Relaxed crystal structures

Sr2ScVO6 (Fm-3m), relaxed in r2SCAN+rVV10:
{"group": "Fm-3m", "cell": {"a": 7.855}, "sites": [["Sr", "8c", 0.25, 0.25, 0.25], ["Sc", "4b", 0.5, 0.5, 0.5], ["V", "4a", 0, 0, 0], ["O", "24e", 0.2378, 0, 0]]}

Sr2AlVO6 (Fm-3m), relaxed in r2SCAN+rVV10:
{"group": "Fm-3m", "cell": {"a": 7.57}, "sites": [["Sr", "8c", 0.25, 0.25, 0.25], ["Al", "4b", 0.5, 0.5, 0.5], ["V", "4a", 0, 0, 0], ["O", "24e", 0.2482, 0, 0]]}

Ca2AlVO6 (P21/c), relaxed in r2SCAN+rVV10:
{"group": "P2_1/n", "cell": {"a": 5.234, "b": 5.25, "c": 7.403, "beta": 90.04}, "sites": [["Ca", "4e", 0.4952, 0.0276, 0.2496], ["V", "2a", 0, 0, 0], ["Al", "2d", 0, 0, 0.5], ["O", "4e", 0.5584, 0.4917, 0.2514], ["O", "4e", 0.2176, 0.2798, 0.0305], ["O", "4e", 0.2207, 0.282, 0.4698]]}

CoVO4 (Cmcm), relaxed in r2SCAN+rVV10:
{"group": "Cmcm", "cell": {"a": 5.432, "b": 8.066, "c": 5.719}, "sites": [["Co", "4a", 0, 0, 0], ["V", "4c", 0, 0.3543, 0.25], ["O", "8f", 0, 0.2306, 0.0203], ["O", "8g", 0.2694, 0.4852, 0.25]]}

Na2PdV2O7 (C2/c), relaxed in r2SCAN+rVV10:
{"group": "C2/c", "cell": {"a": 14.773, "b": 6.287, "c": 6.728, "beta": 103.3}, "sites": [["Na", "8f", 0.1881, 0.8924, 0.3359], ["Pd", "4a", 0, 0, 0], ["V", "8f", 0.1056, 0.3694, 0.3037], ["O", "4e", 0, 0.5191, 0.25], ["O", "8f", 0.1047, 0.2063, 0.0972], ["O", "8f", 0.1032, 0.2073, 0.5081], ["O", "8f", 0.2022, 0.5114, 0.3536]]}

K2PdV2O7 (C2/c), relaxed in r2SCAN+rVV10:
{"group": "C2/c", "cell": {"a": 15.566, "b": 6.657, "c": 7.327, "beta": 103.83}, "sites": [["K", "8f", 0.1857, 0.8826, 0.334], ["Pd", "4a", 0, 0, 0], ["V", "8f", 0.0986, 0.349, 0.2993], ["O", "4e", 0, 0.4983, 0.25], ["O", "8f", 0.0975, 0.1966, 0.1077], ["O", "8f", 0.0954, 0.195, 0.486], ["O", "8f", 0.1902, 0.4822, 0.3499]]}

K2PdV2O7 (C2/c), relaxed in r2SCAN:
{"group": "C2/c", "cell": {"a": 15.617, "b": 6.762, "c": 7.443, "beta": 103.93}, "sites": [["K", "8f", 0.1849, 0.8762, 0.3319], ["Pd", "4a", 0, 0, 0], ["V", "8f", 0.0986, 0.3419, 0.2994], ["O", "4e", 0, 0.4875, 0.25], ["O", "8f", 0.0977, 0.1918, 0.1106], ["O", "8f", 0.0954, 0.1907, 0.4836], ["O", "8f", 0.1892, 0.4758, 0.3492]]}

Ba2PdV2O8 (C2/m), relaxed in r2SCAN:
{"group": "C2/m", "cell": {"a": 12.319, "b": 5.489, "c": 7.05, "beta": 107}, "sites": [["Ba", "4i", 0.324, 0, 0.282], ["Pd", "2a", 0, 0, 0], ["V", "4i", 0.1358, 0.5, 0.2035], ["O", "8j", 0.1261, 0.2454, 0.0498], ["O", "4i", 0.2668, 0.5, 0.3666], ["O", "4i", 0.0441, 0.5, 0.3363]]}

Ra2PdV2O8 (C2/m), relaxed in r2SCAN:
{"group": "C2/m", "cell": {"a": 12.64, "b": 5.519, "c": 7.211, "beta": 106.38}, "sites": [["Ra", "4i", 0.3228, 0, 0.282], ["Pd", "2a", 0, 0, 0], ["V", "4i", 0.1314, 0.5, 0.2003], ["O", "8j", 0.1219, 0.2461, 0.0507], ["O", "4i", 0.2595, 0.5, 0.3562], ["O", "4i", 0.0433, 0.5, 0.3338]]}

Zn2PdV2O8 (P-1), relaxed in r2SCAN:
{"group": "P-1", "cell": {"a": 5.233, "b": 5.375, "c": 6.789, "alpha": 68.18, "beta": 87.78, "gamma": 67.28}, "sites": [["Pd", "1a", 0, 0, 0], ["Zn", "2i", 0.2716, 0.2337, 0.313], ["V", "2i", 0.368, 0.3517, 0.7769], ["O", "2i", 0.8761, 0.317, 0.352], ["O", "2i", 0.322, 0.6149, 0.1697], ["O", "2i", 0.2402, 0.204, 0.0167], ["O", "2i", 0.4119, 0.162, 0.6135]]}

Ca2PdV2O8 (P-1), relaxed in r2SCAN:
{"group": "P-1", "cell": {"a": 5.601, "b": 5.38, "c": 7.121, "alpha": 61.63, "beta": 93.44, "gamma": 72.83}, "sites": [["Pd", "1a", 0, 0, 0], ["Ca", "2i", 0.1967, 0.2179, 0.3088], ["V", "2i", 0.368, 0.3673, 0.7452], ["O", "2i", 0.8175, 0.2769, 0.4491], ["O", "2i", 0.3356, 0.6435, 0.1533], ["O", "2i", 0.1797, 0.2896, -0.0557], ["O", "2i", 0.4018, 0.1386, 0.6422]]}

Ca2PdV2O8 (P-1), relaxed in r2SCAN+rVV10:
{"group": "P-1", "cell": {"a": 5.59, "b": 5.344, "c": 7.067, "alpha": 61.68, "beta": 93.61, "gamma": 72.94}, "sites": [["Pd", "1a", 0, 0, 0], ["Ca", "2i", 0.1951, 0.2181, 0.3094], ["V", "2i", 0.368, 0.3666, 0.7449], ["O", "2i", 0.8189, 0.2773, 0.4539], ["O", "2i", 0.3358, 0.6422, 0.1527], ["O", "2i", 0.1796, 0.2912, 0.9447], ["O", "2i", 0.4023, 0.1321, 0.6451]]}

Ca2PdV2O8 (C2/m), relaxed in r2SCAN+rVV10:
{"group": "C2/m", "cell": {"a": 11.347, "b": 5.382, "c": 6.651, "beta": 115.89}, "sites": [["Ca", "4i", 0.3423, 0, 0.244], ["Pd", "2a", 0, 0, 0], ["V", "4i", 0.1654, 0.5, 0.2423], ["O", "8j", 0.1438, 0.2461, 0.0604], ["O", "4i", 0.3204, 0.5, 0.4217], ["O", "4i", 0.0667, 0.5, 0.3719]]}

Ca2PdV2O8 (P21/c), relaxed in r2SCAN+rVV10:
{"group": "P2_1/a", "cell": {"a": 11.255, "b": 5.395, "c": 6.717, "beta": 116.89}, "sites": [["Ca", "4e", 0.3477, 0.0534, 0.24], ["Pd", "2a", 0, 0, 0], ["V", "4e", 0.1685, 0.4966, 0.2463], ["O", "4e", 0.1264, 0.2756, 0.0312], ["O", "4e", 0.1593, 0.7771, 0.1001], ["O", "4e", 0.3263, 0.4351, 0.4085], ["O", "4e", 0.0764, 0.4651, 0.385]]}
